Computed properties of Ag2CdSiTe4 (Ama2)

This crystal was built from Ag2CdSiTe4 (I-42m; itself a constructed crystal) by rearranging the Si and Ag atoms into a pattern of space group Ama2.

VASP relaxed the cell in r2SCAN, with PBE PAW potentials (Si, Ag, Cd, Te), a 450 eV cutoff, Gaussian smearing of 0.1 eV. A copy was also relaxed with PBEsol (VASP) and the machine-learned potential PET-OMat-S.

Computing times, on virtual CPUs of a shared Intel Xeon server
Method | k-points | One run
r2SCAN (VASP) | 5×5×4 | 3.5 min on 12 CPUs
PBEsol (VASP) | 5×5×4 | 2.4 min on 6 CPUs
HSE06 (VASP) | 3×3×2 | 13 min on 16 CPUs
PET-OMat-S | n/a | under 1 s on 1 CPU
One run is the wall time to compute the 16-atom cell from scratch, at fixed geometry with those k-points, plus any analysis of its bands, orbitals and charges, which differs between methods.

The density of states is a broadened average over interpolated bands, and can be 20% or more from the value at the Fermi level itself.

The crystal is orthorhombic (Ama2). Its primitive cell in POSCAR format:
Ag2CdSiTe4
1.0
-3.1523 -3.1523 -6.0628
-3.1523 -3.1523 6.0628
-6.6548 6.6548 0
Ag Si Cd Te
4 2 2 8
Direct
0.4983 0.4869 0
0.0131 0.0017 0.5
0.0029 0.4971 0.25
0.0029 0.4971 0.75
0.5047 0.9953 0.75
0.5047 0.9953 0.25
0.0287 0.0251 0
0.4749 0.4713 0.5
0.6152 0.3527 0.7533
0.1473 0.8848 0.2533
0.6133 0.8873 0
0.0959 0.3772 0.5
0.6152 0.3527 0.2467
0.1473 0.8848 0.7467
0.1228 0.4041 0
0.6127 0.8867 0.5

At 0 K, PET-OMat-S finds no imaginary vibration in a supercell of 64 atoms. In r2SCAN another ordering, of space group C2, lies 111 meV/atom lower.

Property | Method and value
Formation energy (eV/atom) | r2SCAN gives −0.116, PBEsol gives −0.032, PET-OMat-S gives −0.102
Volume per atom (Å³) | r2SCAN gives 31.80, PBEsol gives 30.71, PET-OMat-S gives 32.86
Bulk modulus (GPa) | PET-OMat-S gives 33
Density of states within 0.4 eV of E_F (states/eV per atom) | r2SCAN gives 0.36, PBEsol gives 0.35

It has no band gap in r2SCAN, and the states at the Fermi level are mainly Te p and Ag d.